Relaxed structures from a DFT study of these cases:
- W in place of one Mo atom in the top plane of the Mo(110) surface
- W in place of one Mo atom 2.1 Å below the Mo(110) surface
- W in place of one Mo atom 4.4 Å below the Mo(110) surface

They can include metastable forms, forms that only their symmetry keeps from distorting, and reference structures, such as a clean host or a free molecule. Many lattices were held, and may come from another functional. Learned potentials proposed many of the starting structures, and made any amorphous part.

A slab (47 Mo and 1 W atoms), relaxed in rev-vdW-DF2 with the first 16 atoms held:
48
Lattice="7.7127 0 0 -2.5709 7.2716 0 0 0 24.6" pbc="T T F"
Mo 0 0 5.5
Mo 2.571 0.909 5.5
Mo 5.142 1.818 5.5
Mo 0 2.727 5.5
Mo 2.571 3.636 5.5
Mo 5.142 4.545 5.5
Mo 0 5.454 5.5
Mo 2.571 6.363 5.5
Mo 3.856 0 7.727
Mo 6.427 0.909 7.727
Mo 1.286 1.818 7.727
Mo 3.856 2.727 7.727
Mo -1.286 3.636 7.727
Mo 1.286 4.545 7.727
Mo 3.856 5.454 7.727
Mo -1.286 6.363 7.727
Mo 0 0 9.958
Mo 2.571 0.908 9.958
Mo 5.142 1.818 9.958
Mo 0 2.727 9.958
Mo 2.571 3.635 9.958
Mo 5.141 4.545 9.958
Mo 0 5.453 9.958
Mo 2.571 6.362 9.958
Mo 3.855 0 12.187
Mo 6.427 0.909 12.188
Mo 1.285 1.818 12.191
Mo 3.856 2.726 12.188
Mo -1.285 3.635 12.188
Mo 1.285 4.544 12.188
Mo 3.856 5.453 12.185
Mo -1.285 6.362 12.187
Mo 0.001 0.002 14.429
Mo 2.57 0.909 14.43
Mo 5.141 1.817 14.431
Mo -0.001 2.726 14.43
Mo 2.569 3.633 14.43
Mo 5.142 4.544 14.425
Mo 0 5.453 14.431
Mo 2.569 6.363 14.424
W 3.855 5.454 16.544
Mo 6.427 0.905 16.564
Mo 1.284 1.819 16.551
Mo 3.853 2.732 16.565
Mo 6.417 3.642 16.561
Mo 1.288 4.546 16.564
Mo -1.292 6.364 16.564
Mo 1.292 7.267 16.561

A slab (47 Mo and 1 W atoms), relaxed in rev-vdW-DF2 with the first 16 atoms held:
48
Lattice="7.7127 0 0 -2.5709 7.2716 0 0 0 24.6" pbc="T T F"
Mo 0 0 5.5
Mo 2.571 0.909 5.5
Mo 5.142 1.818 5.5
Mo 0 2.727 5.5
Mo 2.571 3.636 5.5
Mo 5.142 4.545 5.5
Mo 0 5.454 5.5
Mo 2.571 6.363 5.5
Mo 3.856 0 7.727
Mo 6.427 0.909 7.727
Mo 1.286 1.818 7.727
Mo 3.856 2.727 7.727
Mo -1.286 3.636 7.727
Mo 1.286 4.545 7.727
Mo 3.856 5.454 7.727
Mo -1.286 6.363 7.727
Mo 0 0.001 9.958
Mo 2.571 0.909 9.957
Mo 5.142 1.818 9.958
Mo 0 2.727 9.957
Mo 2.571 3.636 9.958
Mo 5.142 4.545 9.959
Mo 0 5.454 9.958
Mo 2.571 6.362 9.957
Mo 3.857 -0.001 12.187
Mo 6.427 0.909 12.185
Mo 1.285 1.818 12.187
Mo 3.857 2.728 12.188
Mo -1.285 3.636 12.187
Mo 1.286 4.545 12.185
Mo 3.856 5.454 12.186
Mo -1.286 6.362 12.188
W 2.571 0.909 14.425
Mo 5.144 1.82 14.429
Mo 0.001 2.726 14.43
Mo 2.572 3.639 14.429
Mo 5.142 4.545 14.43
Mo -0.001 5.451 14.429
Mo 2.57 6.363 14.43
Mo 5.139 7.27 14.429
Mo 3.859 2.728 16.549
Mo -1.284 6.36 16.548
Mo 6.43 0.907 16.554
Mo 1.284 1.82 16.565
Mo -1.285 3.635 16.566
Mo 1.286 4.544 16.554
Mo 3.859 5.452 16.565
Mo 1.291 7.268 16.564

A slab (47 Mo and 1 W atoms), relaxed in rev-vdW-DF2 with the first 16 atoms held:
48
Lattice="7.7127 0 0 -2.5709 7.2716 0 0 0 24.6" pbc="T T F"
Mo 0 0 5.5
Mo 2.571 0.909 5.5
Mo 5.142 1.818 5.5
Mo 0 2.727 5.5
Mo 2.571 3.636 5.5
Mo 5.142 4.545 5.5
Mo 0 5.454 5.5
Mo 2.571 6.363 5.5
Mo 3.856 0 7.727
Mo 6.427 0.909 7.727
Mo 1.286 1.818 7.727
Mo 3.856 2.727 7.727
Mo -1.286 3.636 7.727
Mo 1.286 4.545 7.727
Mo 3.856 5.454 7.727
Mo -1.286 6.363 7.727
Mo 0 0 9.956
Mo 2.57 0.91 9.956
Mo 5.142 1.818 9.958
Mo 0 2.727 9.958
Mo 2.571 3.636 9.956
Mo 5.142 4.545 9.958
Mo 0 5.454 9.958
Mo 2.572 6.362 9.956
W 3.856 0 12.185
Mo 6.43 0.909 12.187
Mo 1.288 1.816 12.188
Mo 3.857 2.729 12.187
Mo -1.285 3.636 12.187
Mo 1.286 4.542 12.187
Mo 3.854 5.455 12.188
Mo -1.287 6.362 12.187
Mo 0 0 14.431
Mo 2.571 0.909 14.43
Mo 5.141 1.817 14.428
Mo 0 2.727 14.428
Mo 2.571 3.636 14.431
Mo 5.142 4.545 14.428
Mo 0 5.454 14.429
Mo 2.571 6.363 14.43
Mo 3.857 0 16.559
Mo 6.428 0.908 16.556
Mo 1.283 1.819 16.557
Mo 3.856 2.726 16.555
Mo -1.285 3.635 16.553
Mo 1.287 4.545 16.555
Mo 3.859 5.451 16.557
Mo -1.285 6.363 16.555
